Relaxed crystal structures

CeReB4 (Pbam), relaxed in r2SCAN:
{"group": "Pbam", "cell": {"a": 6, "b": 11.626, "c": 3.675}, "sites": [["Ce", "4g", 0.1261, 0.1504, 0], ["Re", "4g", 0.1353, 0.4089, 0], ["B", "4h", 0.025, 0.6901, 0.5], ["B", "4h", 0.1118, 0.5459, 0.5], ["B", "4h", 0.1389, 0.9687, 0.5], ["B", "4h", 0.2155, 0.8153, 0.5]]}

TiCrB4 (Pmma), relaxed in r2SCAN:
{"group": "Pmma", "cell": {"a": 5.196, "b": 3.156, "c": 5.975}, "sites": [["Ti", "2e", 0.25, 0, 0.1252], ["Cr", "2e", 0.25, 0, 0.6252], ["B", "4j", 0.0826, 0.5, 0.3777], ["B", "4j", 0.0845, 0.5, 0.8731]]}

TiCrBeB3 (Pbam), relaxed in r2SCAN:
{"group": "Pbam", "cell": {"a": 5.31, "b": 12.347, "c": 3.105}, "sites": [["Ti", "4g", 0.254, 0.0623, 0], ["Cr", "4g", 0.2498, 0.316, 0], ["B", "4h", 0.5878, 0.062, 0.5], ["B", "4h", 0.9122, 0.0597, 0.5], ["Be", "4h", 0.5848, 0.3102, 0.5], ["B", "4h", 0.9299, 0.3175, 0.5]]}
